Relaxed structures from a DFT study of these cases:
- a 2-atom Pd cluster on bare monoclinic HfO2(-111)
- a single Pd adatom on bare monoclinic HfO2(-111)
- a 3-atom Pd cluster on bare monoclinic HfO2(-111)
- a 4-atom Pd cluster on bare monoclinic HfO2(-111)
- a 5-atom Pd cluster on bare monoclinic HfO2(-111)
- a 6-atom Pd cluster on bare monoclinic HfO2(-111)

They can include metastable forms and reference structures, such as a clean host or a free molecule. Learned potentials proposed many of the starting structures, and made any amorphous part.

A slab (Hf36O72Pd2), relaxed in r2SCAN+rVV10 with the first 36 atoms held:
110
Lattice="11.8704 0 0 -4.9449 11.0328 0 0 0 27.3" pbc="T T F"
O 7.924 3.174 2
O 2.319 6.852 2
O -3.286 10.529 2
O 10.59 0.416 2.448
O 4.985 4.093 2.448
O -0.62 7.771 2.448
O 4.385 0.5 2.553
O -1.22 4.177 2.553
O 5.045 7.855 2.553
O 8.164 0.628 2.949
Hf 9.442 2.306 2.904
O 2.559 4.306 2.949
Hf 3.837 5.984 2.904
O -3.046 7.983 2.949
Hf -1.768 9.662 2.904
O 1.771 1.988 3.136
O 8.036 5.665 3.136
O 2.431 9.343 3.136
Hf 3.79 2.556 3.16
Hf -1.815 6.234 3.16
Hf 4.451 9.911 3.16
Hf 6.25 0.095 3.445
Hf 0.579 0.316 3.425
Hf 0.645 3.772 3.445
Hf 6.844 3.994 3.425
Hf 6.91 7.45 3.445
Hf 1.239 7.671 3.425
O 5.826 2.098 3.943
O 0.221 5.776 3.943
O 6.486 9.454 3.943
O -0.571 2.208 4.154
O 5.695 5.886 4.154
O 0.09 9.564 4.154
O 8.513 3.06 4.492
O 2.908 6.738 4.492
O -2.697 10.416 4.492
O 3.733 2.882 5.134
O -1.867 6.564 5.129
O 4.386 10.237 5.126
O 6.629 0.183 5.494
O 1.032 3.849 5.502
O 7.292 7.524 5.497
O 0.228 0.266 5.728
O 6.49 3.94 5.727
O 0.889 7.618 5.734
Hf 5.48 2.021 6.032
Hf -0.118 5.699 6.031
Hf 6.153 9.381 6.039
O 4.211 0.432 6.227
O -1.384 4.104 6.211
O 4.886 7.783 6.248
Hf -0.289 2.231 6.275
Hf 5.976 5.91 6.28
Hf 0.381 9.597 6.278
Hf 8.538 3.54 6.486
O 4.023 5.344 6.55
Hf 2.932 7.214 6.496
Hf -2.68 10.875 6.519
O 9.63 1.684 6.553
O -1.552 9.028 6.585
Hf 8.365 0.085 6.734
Hf 2.765 3.749 6.745
Hf -2.834 7.451 6.736
O 2.426 9.19 7.049
O 1.766 1.823 7.06
O 8.018 5.515 7.052
O 7.215 1.925 7.278
O 1.618 5.597 7.28
O -3.984 9.275 7.261
O -1.078 6.55 7.636
O 5.17 10.314 7.601
O 4.535 2.912 7.65
O -0.274 2.65 8.299
O 5.949 6.245 8.32
O 0.433 10.105 8.282
O 8.805 3.573 8.603
O 3.221 7.241 8.624
O -2.417 10.908 8.682
O 8.03 0.006 8.838
O 2.425 3.673 8.833
O -3.167 7.327 8.785
Hf 7.615 2.022 9.328
Hf 7.697 5.448 9.318
Hf 2.002 5.67 9.331
Hf 1.405 1.746 9.36
Hf 2.039 9.14 9.367
Hf -3.658 9.314 9.426
O 6.227 8.782 9.488
Hf 4.468 3.255 9.618
Hf -1.136 6.821 9.616
Hf 5.097 10.56 9.579
O 0.185 0.072 9.721
O 6.506 3.816 9.744
O 0.89 7.444 9.664
O 5.702 1.502 9.809
O 0.101 5.109 9.815
Hf 5.032 7.157 9.845
Hf -0.522 10.908 9.847
Hf -1.191 3.42 9.886
O -1.545 8.911 10.015
O 9.46 1.617 10.23
O 3.867 5.28 10.248
O 3.282 1.724 10.324
O -2.333 5.277 10.322
O 3.908 9.036 10.352
O 0.338 2.584 10.791
O 6.667 6.428 10.804
O 0.964 9.98 10.797
Pd 8.156 7.825 11.561
Pd -1.502 9.069 11.989

A slab (Hf36O72Pd2), relaxed in PBEsol with the first 36 atoms held:
110
Lattice="11.8704 0 0 -4.9449 11.0328 0 0 0 27.3" pbc="T T F"
O 7.924 3.174 2
O 2.319 6.852 2
O -3.286 10.529 2
O 10.59 0.416 2.448
O 4.985 4.093 2.448
O -0.62 7.771 2.448
O 4.385 0.5 2.553
O -1.22 4.177 2.553
O 5.045 7.855 2.553
O 8.164 0.628 2.949
Hf 9.442 2.306 2.904
O 2.559 4.306 2.949
Hf 3.837 5.984 2.904
O -3.046 7.983 2.949
Hf -1.768 9.662 2.904
O 1.771 1.988 3.136
O 8.036 5.665 3.136
O 2.431 9.343 3.136
Hf 3.79 2.556 3.16
Hf -1.815 6.234 3.16
Hf 4.451 9.911 3.16
Hf 6.25 0.095 3.445
Hf 0.579 0.316 3.425
Hf 0.645 3.772 3.445
Hf 6.844 3.994 3.425
Hf 6.91 7.45 3.445
Hf 1.239 7.671 3.425
O 5.826 2.098 3.943
O 0.221 5.776 3.943
O 6.486 9.454 3.943
O -0.571 2.208 4.154
O 5.695 5.886 4.154
O 0.09 9.564 4.154
O 8.513 3.06 4.492
O 2.908 6.738 4.492
O -2.697 10.416 4.492
O 3.734 2.903 5.121
O -1.865 6.571 5.131
O 4.398 10.258 5.131
O 6.634 0.168 5.498
O 1.029 3.864 5.494
O 7.298 7.539 5.494
O 0.228 0.261 5.731
O 6.491 3.947 5.728
O 0.895 7.623 5.729
Hf 5.487 2.023 6.039
Hf -0.121 5.694 6.026
Hf 6.139 9.376 6.026
O 4.215 0.42 6.202
O -1.394 4.108 6.193
O 4.864 7.786 6.159
Hf -0.279 2.247 6.272
Hf 5.98 5.923 6.274
Hf 0.377 9.597 6.274
Hf 8.527 3.523 6.498
Hf 2.932 7.224 6.493
Hf -2.677 10.892 6.492
O 9.661 1.673 6.589
O 4.046 5.363 6.61
O -1.575 9.027 6.561
Hf 8.373 0.096 6.749
Hf 2.773 3.756 6.74
Hf -2.834 7.442 6.735
O 1.755 1.838 7.04
O 8.034 5.515 7.036
O 2.418 9.202 7.066
O 7.243 1.918 7.242
O 1.619 5.608 7.277
O -3.995 9.266 7.28
O 4.451 2.852 7.604
O -1.078 6.573 7.642
O 5.174 10.222 7.647
O -0.233 2.762 8.277
O 6.058 6.532 8.256
O 0.366 9.997 8.302
O 8.867 3.59 8.636
O 3.227 7.275 8.621
O -2.393 10.911 8.609
O 8.039 0.022 8.834
O 2.427 3.691 8.845
O -3.164 7.355 8.833
O 6.399 3.844 9.165
Hf 1.409 1.783 9.334
Hf 7.728 5.452 9.273
Hf 2.009 5.706 9.321
Hf 2.088 9.153 9.334
Hf -3.616 9.35 9.326
Hf 7.656 2.035 9.371
O 0.221 0.105 9.598
O 5.64 1.445 9.563
Hf 4.429 3.238 9.603
Hf -1.122 6.906 9.608
Hf 5.131 10.586 9.612
O 0.898 7.497 9.69
O 0.108 5.173 9.846
Hf 5.082 7.144 9.85
Hf -0.603 10.802 9.846
Hf -1.165 3.479 9.874
O 6.384 8.815 9.939
O 9.579 1.58 10.161
O 3.861 5.316 10.202
O -1.742 8.967 10.23
O 3.266 1.651 10.308
O -2.311 5.386 10.313
O 3.935 9.042 10.315
O 0.353 2.599 10.771
O 6.547 6.112 10.764
O 1.015 10.041 10.807
Pd 6.583 3.781 11.385
Pd 6.351 1.132 11.546

A slab (Hf36O72Pd2), relaxed in rev-vdW-DF2 with the first 36 atoms held:
110
Lattice="11.8704 0 0 -4.9449 11.0328 0 0 0 27.3" pbc="T T F"
O 7.924 3.174 2
O 2.319 6.852 2
O -3.286 10.529 2
O 10.59 0.416 2.448
O 4.985 4.093 2.448
O -0.62 7.771 2.448
O 4.385 0.5 2.553
O -1.22 4.177 2.553
O 5.045 7.855 2.553
O 8.164 0.628 2.949
Hf 9.442 2.306 2.904
O 2.559 4.306 2.949
Hf 3.837 5.984 2.904
O -3.046 7.983 2.949
Hf -1.768 9.662 2.904
O 1.771 1.988 3.136
O 8.036 5.665 3.136
O 2.431 9.343 3.136
Hf 3.79 2.556 3.16
Hf -1.815 6.234 3.16
Hf 4.451 9.911 3.16
Hf 6.25 0.095 3.445
Hf 0.579 0.316 3.425
Hf 0.645 3.772 3.445
Hf 6.844 3.994 3.425
Hf 6.91 7.45 3.445
Hf 1.239 7.671 3.425
O 5.826 2.098 3.943
O 0.221 5.776 3.943
O 6.486 9.454 3.943
O -0.571 2.208 4.154
O 5.695 5.886 4.154
O 0.09 9.564 4.154
O 8.513 3.06 4.492
O 2.908 6.738 4.492
O -2.697 10.416 4.492
O 3.739 2.926 5.132
O -1.861 6.595 5.143
O 4.398 10.267 5.147
O 6.644 0.17 5.508
O 1.038 3.87 5.509
O 7.304 7.548 5.507
O 6.488 3.946 5.738
O 0.894 7.63 5.748
O 0.224 0.264 5.751
Hf -0.12 5.703 6.045
Hf 6.14 9.381 6.047
Hf 5.486 2.026 6.059
O 4.204 0.419 6.161
O -1.401 4.114 6.187
O 4.861 7.785 6.162
Hf -0.281 2.257 6.298
Hf 5.984 5.923 6.307
Hf 0.376 9.61 6.291
Hf 8.521 3.531 6.51
Hf 2.933 7.228 6.515
Hf -2.678 10.897 6.508
O 9.665 1.675 6.627
O -1.564 9.032 6.617
O 4.058 5.356 6.67
Hf 8.374 0.09 6.778
Hf 2.776 3.745 6.768
Hf -2.837 7.441 6.764
O 8.043 5.529 7.044
O 1.751 1.841 7.066
O 2.412 9.209 7.102
O 7.242 1.901 7.271
O 1.615 5.619 7.309
O -4.001 9.27 7.318
O 4.414 2.755 7.649
O -1.083 6.552 7.685
O 5.173 10.203 7.701
O -0.215 2.805 8.315
O 6.078 6.604 8.296
O 0.393 10.131 8.324
O -2.382 10.927 8.639
O 8.91 3.615 8.652
O 3.255 7.297 8.656
O 8.052 0.062 8.89
O 2.449 3.722 8.888
O 6.388 3.887 8.908
O -3.164 7.362 8.883
Hf 7.708 5.431 9.301
Hf 1.444 1.811 9.375
Hf 7.677 2.101 9.387
Hf 2.01 5.728 9.36
Hf 2.087 9.197 9.387
Hf -3.619 9.362 9.373
O 0.223 0.132 9.62
Hf 4.501 3.322 9.642
Hf -1.133 6.916 9.66
O 0.884 7.538 9.664
Hf 5.137 10.611 9.673
O 5.72 1.526 9.818
Hf -1.145 3.498 9.94
O 0.126 5.205 9.945
Hf 5.075 7.164 9.901
Hf -0.61 10.827 9.902
O 6.399 8.828 10.05
O 9.577 1.62 10.241
O 3.307 1.68 10.343
O 3.86 5.356 10.264
O -1.738 9.001 10.291
O -2.317 5.383 10.374
O 3.929 9.065 10.386
O 0.386 2.611 10.832
O 6.513 6.024 10.826
O 1.004 10.055 10.86
Pd 6.541 3.855 11.514
Pd 6.409 1.242 11.716

A slab (Hf36O72Pd3), relaxed in r2SCAN+rVV10 with the first 36 atoms held:
111
Lattice="11.8704 0 0 -4.9449 11.0328 0 0 0 27.3" pbc="T T F"
O 7.924 3.174 2
O 2.319 6.852 2
O -3.286 10.529 2
O 10.59 0.416 2.448
O 4.985 4.093 2.448
O -0.62 7.771 2.448
O 4.385 0.5 2.553
O -1.22 4.177 2.553
O 5.045 7.855 2.553
O 8.164 0.628 2.949
Hf 9.442 2.306 2.904
O 2.559 4.306 2.949
Hf 3.837 5.984 2.904
O -3.046 7.983 2.949
Hf -1.768 9.662 2.904
O 1.771 1.988 3.136
O 8.036 5.665 3.136
O 2.431 9.343 3.136
Hf 3.79 2.556 3.16
Hf -1.815 6.234 3.16
Hf 4.451 9.911 3.16
Hf 6.25 0.095 3.445
Hf 0.579 0.316 3.425
Hf 0.645 3.772 3.445
Hf 6.844 3.994 3.425
Hf 6.91 7.45 3.445
Hf 1.239 7.671 3.425
O 5.826 2.098 3.943
O 0.221 5.776 3.943
O 6.486 9.454 3.943
O -0.571 2.208 4.154
O 5.695 5.886 4.154
O 0.09 9.564 4.154
O 8.513 3.06 4.492
O 2.908 6.738 4.492
O -2.697 10.416 4.492
O 3.741 2.923 5.118
O -1.862 6.584 5.132
O 4.401 10.258 5.135
O 6.637 0.158 5.495
O 1.032 3.869 5.498
O 7.299 7.54 5.498
O 0.229 0.265 5.737
O 6.492 3.953 5.726
O 0.898 7.631 5.73
Hf 5.489 2.03 6.039
Hf -0.118 5.706 6.03
Hf 6.145 9.384 6.032
O 4.215 0.423 6.168
O -1.387 4.115 6.189
O 4.872 7.787 6.167
Hf -0.283 2.254 6.284
Hf 5.981 5.92 6.288
Hf 0.372 9.604 6.272
Hf 8.532 3.532 6.491
Hf 2.94 7.232 6.495
Hf -2.671 10.904 6.49
O 9.661 1.671 6.59
O 4.051 5.362 6.636
O -1.573 9.035 6.581
Hf 8.375 0.091 6.745
Hf 2.773 3.751 6.737
Hf -2.838 7.442 6.738
O 1.757 1.849 7.04
O 8.038 5.524 7.044
O 2.414 9.208 7.083
O 7.249 1.909 7.213
O 1.62 5.626 7.277
O -3.996 9.275 7.283
O 4.429 2.801 7.609
O -1.083 6.575 7.645
O 5.178 10.218 7.664
O -0.234 2.751 8.29
O 6.073 6.553 8.279
O 0.39 10.095 8.292
O 8.909 3.587 8.607
O 3.248 7.281 8.626
O -2.394 10.927 8.605
O 2.446 3.723 8.846
O -3.168 7.366 8.841
O 8.06 0.06 8.852
O 6.416 3.856 8.997
Hf 1.412 1.813 9.343
Hf 7.648 2.073 9.339
Hf 7.707 5.421 9.285
Hf 2.006 5.726 9.32
Hf -3.612 9.362 9.327
Hf 2.074 9.204 9.355
O 0.234 0.116 9.623
Hf 4.475 3.296 9.596
Hf -1.129 6.94 9.605
Hf 5.152 10.584 9.631
O 5.683 1.517 9.709
O 0.898 7.537 9.659
O 0.108 5.209 9.847
Hf 5.061 7.167 9.849
Hf -0.608 10.839 9.845
Hf -1.163 3.527 9.903
O 6.39 8.812 9.958
O 9.621 1.564 10.235
O 3.862 5.346 10.228
O -1.734 9.002 10.232
O 3.288 1.683 10.292
O -2.314 5.423 10.308
O 3.931 9.054 10.326
O 0.378 2.647 10.782
O 6.507 6.068 10.806
O 1.005 10.105 10.801
Pd 6.207 1.401 11.72
Pd 8.494 2.898 11.656
Pd 6.19 4.103 11.711

A slab (Hf36O72Pd3), relaxed in r2SCAN+rVV10 with the first 36 atoms held:
111
Lattice="11.8704 0 0 -4.9449 11.0328 0 0 0 27.3" pbc="T T F"
O 7.924 3.174 2
O 2.319 6.852 2
O -3.286 10.529 2
O 10.59 0.416 2.448
O 4.985 4.093 2.448
O -0.62 7.771 2.448
O 4.385 0.5 2.553
O -1.22 4.177 2.553
O 5.045 7.855 2.553
O 8.164 0.628 2.949
Hf 9.442 2.306 2.904
O 2.559 4.306 2.949
Hf 3.837 5.984 2.904
O -3.046 7.983 2.949
Hf -1.768 9.662 2.904
O 1.771 1.988 3.136
O 8.036 5.665 3.136
O 2.431 9.343 3.136
Hf 3.79 2.556 3.16
Hf -1.815 6.234 3.16
Hf 4.451 9.911 3.16
Hf 6.25 0.095 3.445
Hf 0.579 0.316 3.425
Hf 0.645 3.772 3.445
Hf 6.844 3.994 3.425
Hf 6.91 7.45 3.445
Hf 1.239 7.671 3.425
O 5.826 2.098 3.943
O 0.221 5.776 3.943
O 6.486 9.454 3.943
O -0.571 2.208 4.154
O 5.695 5.886 4.154
O 0.09 9.564 4.154
O 8.513 3.06 4.492
O 2.908 6.738 4.492
O -2.697 10.416 4.492
O 3.735 2.901 5.122
O -1.864 6.569 5.132
O 4.399 10.26 5.134
O 6.635 0.164 5.502
O 1.028 3.864 5.496
O 7.299 7.537 5.496
O 0.227 0.261 5.736
O 6.491 3.948 5.732
O 0.896 7.623 5.731
Hf 5.489 2.029 6.046
Hf -0.117 5.702 6.034
Hf 6.143 9.382 6.034
O 4.225 0.42 6.224
O -1.387 4.111 6.209
O 4.87 7.788 6.167
Hf -0.282 2.246 6.278
Hf 5.975 5.923 6.277
Hf 0.375 9.593 6.28
Hf 8.536 3.521 6.494
Hf 2.938 7.227 6.498
O -1.583 9.028 6.542
Hf -2.673 10.892 6.492
O 9.657 1.672 6.589
O 4.043 5.363 6.604
Hf 2.768 3.755 6.737
Hf -2.832 7.442 6.73
Hf 8.372 0.085 6.751
O 1.757 1.839 7.04
O 8.036 5.514 7.036
O 2.421 9.203 7.073
O 7.247 1.921 7.242
O 1.62 5.613 7.282
O -3.998 9.267 7.284
O 4.449 2.862 7.603
O -1.071 6.587 7.647
O 5.175 10.223 7.658
O -0.24 2.739 8.285
O 6.061 6.521 8.268
O 0.348 9.933 8.315
O 8.848 3.594 8.643
O 3.234 7.267 8.627
O -2.401 10.906 8.606
O 8.033 0.017 8.846
O 2.428 3.687 8.847
O -3.16 7.354 8.83
O 6.386 3.854 9.214
Hf 1.4 1.782 9.341
Hf 7.741 5.457 9.258
Hf 2.011 5.704 9.332
Hf -3.618 9.345 9.336
Hf 7.649 2.027 9.369
Hf 2.077 9.165 9.371
O 5.632 1.411 9.512
O 0.222 0.099 9.619
Hf 4.422 3.221 9.602
Hf -1.114 6.91 9.619
Hf 5.132 10.58 9.627
O 0.913 7.494 9.749
O 0.103 5.165 9.812
Hf -0.606 10.801 9.844
Hf -1.172 3.474 9.885
Hf 5.078 7.129 9.865
O 6.384 8.793 9.932
O 9.583 1.577 10.135
O 3.864 5.305 10.211
O -1.748 8.966 10.245
O 3.262 1.641 10.312
O -2.309 5.391 10.312
O 3.936 9.033 10.329
O 0.355 2.612 10.779
O 6.563 6.085 10.786
O 1.025 10.12 10.815
Pd 6.581 3.851 11.43
Pd 6.288 1.388 11.577
Pd 7.059 2.662 13.579

A slab (Hf36O72Pd3, net moment 2 μB), relaxed in r2SCAN+rVV10 with the first 36 atoms held:
111
Lattice="11.8704 0 0 -4.9449 11.0328 0 0 0 27.3" pbc="T T F"
O 7.924 3.174 2
O 2.319 6.852 2
O -3.286 10.529 2
O 10.59 0.416 2.448
O 4.985 4.093 2.448
O -0.62 7.771 2.448
O 4.385 0.5 2.553
O -1.22 4.177 2.553
O 5.045 7.855 2.553
O 8.164 0.628 2.949
Hf 9.442 2.306 2.904
O 2.559 4.306 2.949
Hf 3.837 5.984 2.904
O -3.046 7.983 2.949
Hf -1.768 9.662 2.904
O 1.771 1.988 3.136
O 8.036 5.665 3.136
O 2.431 9.343 3.136
Hf 3.79 2.556 3.16
Hf -1.815 6.234 3.16
Hf 4.451 9.911 3.16
Hf 6.25 0.095 3.445
Hf 0.579 0.316 3.425
Hf 0.645 3.772 3.445
Hf 6.844 3.994 3.425
Hf 6.91 7.45 3.445
Hf 1.239 7.671 3.425
O 5.826 2.098 3.943
O 0.221 5.776 3.943
O 6.486 9.454 3.943
O -0.571 2.208 4.154
O 5.695 5.886 4.154
O 0.09 9.564 4.154
O 8.513 3.06 4.492
O 2.908 6.738 4.492
O -2.697 10.416 4.492
O 3.737 2.884 5.132
O -1.87 6.577 5.133
O 4.393 10.254 5.123
O 6.634 0.187 5.497
O 1.035 3.853 5.496
O 7.295 7.518 5.5
O 0.226 0.272 5.731
O 6.5 3.945 5.73
O 0.886 7.618 5.737
Hf 5.488 2.02 6.032
Hf -0.12 5.702 6.027
Hf 6.152 9.382 6.045
O 4.218 0.431 6.216
O -1.393 4.109 6.178
O 4.885 7.779 6.224
Hf -0.29 2.24 6.275
Hf 5.98 5.913 6.278
Hf 0.379 9.602 6.291
Hf 8.542 3.547 6.495
O 4.025 5.348 6.544
Hf 2.931 7.22 6.492
Hf -2.676 10.873 6.5
O 9.645 1.685 6.593
O -1.555 9.022 6.582
Hf 8.373 0.078 6.736
Hf 2.773 3.763 6.729
Hf -2.841 7.446 6.752
O 2.421 9.197 7.04
O 1.771 1.829 7.052
O 8.028 5.522 7.073
O -3.97 9.28 7.24
O 7.222 1.931 7.284
O 1.61 5.591 7.279
O 4.539 2.917 7.642
O -1.087 6.54 7.645
O 5.131 10.241 7.61
O -0.222 2.787 8.277
O 5.955 6.265 8.312
O 0.403 10.067 8.302
O 8.834 3.576 8.623
O 3.216 7.224 8.601
O -2.365 10.933 8.645
O 8.027 0.006 8.846
O 2.438 3.677 8.824
O -3.174 7.366 8.849
Hf 1.475 1.773 9.284
Hf 7.609 2.019 9.332
Hf 2.002 5.665 9.328
O 0.142 0.146 9.355
Hf 7.683 5.482 9.362
Hf 2.031 9.14 9.357
Hf -3.567 9.365 9.402
O 6.28 8.785 9.531
Hf 4.492 3.248 9.61
Hf -1.111 6.848 9.61
Hf 5.062 10.563 9.607
O 6.519 3.816 9.741
O 0.901 7.432 9.654
O 5.7 1.494 9.814
Hf 5.002 7.129 9.841
Hf -1.2 3.445 9.86
O 0.122 5.093 9.891
Hf -0.533 10.861 9.922
O -1.53 8.849 10.118
O 9.463 1.617 10.224
O 3.866 5.285 10.241
O 3.291 1.751 10.315
O -2.331 5.331 10.333
O 3.908 8.998 10.323
O 0.292 2.452 10.796
O 6.628 6.427 10.808
O 1.018 9.989 10.795
Pd 0.177 0.289 11.568
Pd 6.923 8.686 11.628
Pd -2.481 9.875 11.781

A slab (Hf36O72Pd3), relaxed in r2SCAN+rVV10 with the first 36 atoms held:
111
Lattice="11.8704 0 0 -4.9449 11.0328 0 0 0 27.3" pbc="T T F"
O 7.924 3.174 2
O 2.319 6.852 2
O -3.286 10.529 2
O 10.59 0.416 2.448
O 4.985 4.093 2.448
O -0.62 7.771 2.448
O 4.385 0.5 2.553
O -1.22 4.177 2.553
O 5.045 7.855 2.553
O 8.164 0.628 2.949
Hf 9.442 2.306 2.904
O 2.559 4.306 2.949
Hf 3.837 5.984 2.904
O -3.046 7.983 2.949
Hf -1.768 9.662 2.904
O 1.771 1.988 3.136
O 8.036 5.665 3.136
O 2.431 9.343 3.136
Hf 3.79 2.556 3.16
Hf -1.815 6.234 3.16
Hf 4.451 9.911 3.16
Hf 6.25 0.095 3.445
Hf 0.579 0.316 3.425
Hf 0.645 3.772 3.445
Hf 6.844 3.994 3.425
Hf 6.91 7.45 3.445
Hf 1.239 7.671 3.425
O 5.826 2.098 3.943
O 0.221 5.776 3.943
O 6.486 9.454 3.943
O -0.571 2.208 4.154
O 5.695 5.886 4.154
O 0.09 9.564 4.154
O 8.513 3.06 4.492
O 2.908 6.738 4.492
O -2.697 10.416 4.492
O 3.741 2.904 5.134
O -1.866 6.601 5.116
O 4.402 10.262 5.133
O 6.641 0.184 5.498
O 1.033 3.835 5.493
O 7.299 7.547 5.497
O 0.237 0.276 5.731
O 6.493 3.942 5.737
O 0.885 7.633 5.724
Hf 5.485 2.027 6.033
Hf -0.116 5.707 6.039
Hf 6.147 9.381 6.03
O 4.208 0.434 6.163
O -1.392 4.101 6.167
O 4.876 7.793 6.182
Hf -0.287 2.247 6.271
Hf 5.984 5.929 6.28
Hf 0.377 9.598 6.287
Hf 8.539 3.548 6.49
Hf 2.926 7.212 6.491
Hf -2.667 10.911 6.495
O 9.639 1.678 6.583
O 4.061 5.349 6.591
O -1.552 9.042 6.635
Hf 8.372 0.087 6.74
Hf 2.771 3.772 6.744
Hf -2.831 7.432 6.736
O 8.026 5.525 7.038
O 2.435 9.201 7.045
O 1.759 1.853 7.082
O 1.645 5.588 7.208
O 7.215 1.918 7.285
O -3.986 9.303 7.281
O -1.176 6.484 7.604
O 5.186 10.253 7.648
O 4.519 2.861 7.664
O -0.273 2.727 8.291
O 6.038 6.438 8.285
O 0.467 10.235 8.277
O 8.82 3.57 8.604
O 3.305 7.263 8.6
O -2.357 10.96 8.625
O 8.041 0.006 8.845
O 2.457 3.74 8.849
O -3.155 7.4 8.849
O 0.809 7.536 8.997
Hf 7.6 2.005 9.328
Hf 7.686 5.488 9.339
Hf 2.045 5.749 9.341
Hf 2.104 9.092 9.285
Hf -3.597 9.402 9.323
Hf 1.416 1.848 9.353
Hf 4.491 3.238 9.629
O 6.499 3.797 9.611
Hf -1.127 6.969 9.595
Hf 5.138 10.612 9.609
O 0.238 0.182 9.66
O 0.07 5.186 9.669
Hf -1.263 3.486 9.841
Hf -0.546 10.854 9.843
Hf 5.107 7.195 9.893
O 6.378 8.885 9.854
O 5.732 1.461 9.962
O 9.48 1.641 10.227
O 4.011 5.257 10.232
O -1.742 9.028 10.234
O 3.272 1.705 10.323
O -2.317 5.358 10.297
O 3.951 9.088 10.316
O 0.35 2.758 10.799
O 6.645 6.317 10.777
O 0.9 9.753 10.802
Pd 0.619 5.103 11.701
Pd 2.81 6.672 11.653
Pd 0.52 7.838 11.737

A slab (Hf36O72Pd3), relaxed in r2SCAN+rVV10 with the first 36 atoms held:
111
Lattice="11.8704 0 0 -4.9449 11.0328 0 0 0 27.3" pbc="T T F"
O 7.924 3.174 2
O 2.319 6.852 2
O -3.286 10.529 2
O 10.59 0.416 2.448
O 4.985 4.093 2.448
O -0.62 7.771 2.448
O 4.385 0.5 2.553
O -1.22 4.177 2.553
O 5.045 7.855 2.553
O 8.164 0.628 2.949
Hf 9.442 2.306 2.904
O 2.559 4.306 2.949
Hf 3.837 5.984 2.904
O -3.046 7.983 2.949
Hf -1.768 9.662 2.904
O 1.771 1.988 3.136
O 8.036 5.665 3.136
O 2.431 9.343 3.136
Hf 3.79 2.556 3.16
Hf -1.815 6.234 3.16
Hf 4.451 9.911 3.16
Hf 6.25 0.095 3.445
Hf 0.579 0.316 3.425
Hf 0.645 3.772 3.445
Hf 6.844 3.994 3.425
Hf 6.91 7.45 3.445
Hf 1.239 7.671 3.425
O 5.826 2.098 3.943
O 0.221 5.776 3.943
O 6.486 9.454 3.943
O -0.571 2.208 4.154
O 5.695 5.886 4.154
O 0.09 9.564 4.154
O 8.513 3.06 4.492
O 2.908 6.738 4.492
O -2.697 10.416 4.492
O 3.733 2.902 5.12
O -1.864 6.569 5.132
O 4.399 10.261 5.133
O 6.636 0.164 5.501
O 1.03 3.864 5.495
O 7.301 7.537 5.495
O 0.226 0.262 5.735
O 6.49 3.949 5.731
O 0.896 7.624 5.731
Hf 5.489 2.027 6.046
Hf -0.116 5.7 6.033
Hf 6.143 9.381 6.034
O 4.223 0.421 6.218
O -1.39 4.112 6.201
O 4.868 7.789 6.161
Hf -0.281 2.245 6.276
Hf 5.976 5.922 6.275
Hf 0.377 9.592 6.279
Hf 8.535 3.523 6.493
Hf 2.938 7.229 6.497
O -1.579 9.027 6.546
Hf -2.673 10.894 6.492
O 9.661 1.671 6.591
O 4.046 5.364 6.608
Hf 8.373 0.089 6.748
Hf 2.77 3.757 6.736
Hf -2.832 7.444 6.729
O 1.759 1.839 7.04
O 8.039 5.513 7.035
O 2.426 9.203 7.071
O 7.248 1.923 7.239
O 1.621 5.613 7.283
O -3.997 9.267 7.284
O 4.451 2.863 7.601
O -1.068 6.586 7.647
O 5.175 10.219 7.658
O -0.238 2.75 8.282
O 6.061 6.526 8.265
O 0.348 9.935 8.312
O 8.852 3.594 8.642
O 3.239 7.267 8.626
O -2.395 10.905 8.604
O 8.033 0.02 8.842
O 2.43 3.688 8.847
O -3.161 7.355 8.829
O 6.388 3.855 9.205
Hf 1.405 1.781 9.338
Hf 7.747 5.457 9.257
Hf 2.014 5.704 9.332
Hf -3.616 9.344 9.335
Hf 7.652 2.026 9.368
Hf 2.082 9.164 9.366
O 5.635 1.409 9.5
O 0.223 0.1 9.607
Hf 4.424 3.222 9.602
Hf -1.111 6.911 9.618
Hf 5.134 10.583 9.624
O 0.915 7.496 9.74
O 0.109 5.168 9.823
Hf -0.602 10.804 9.84
Hf -1.166 3.477 9.883
Hf 5.08 7.132 9.861
O 6.389 8.795 9.941
O 9.585 1.575 10.136
O 3.868 5.307 10.207
O -1.743 8.963 10.24
O 3.263 1.643 10.309
O -2.307 5.392 10.311
O 3.937 9.036 10.328
O 0.356 2.605 10.775
O 6.565 6.082 10.781
O 1.029 10.118 10.813
Pd 6.566 3.849 11.417
Pd 6.278 1.382 11.57
Pd 7.009 2.677 13.579
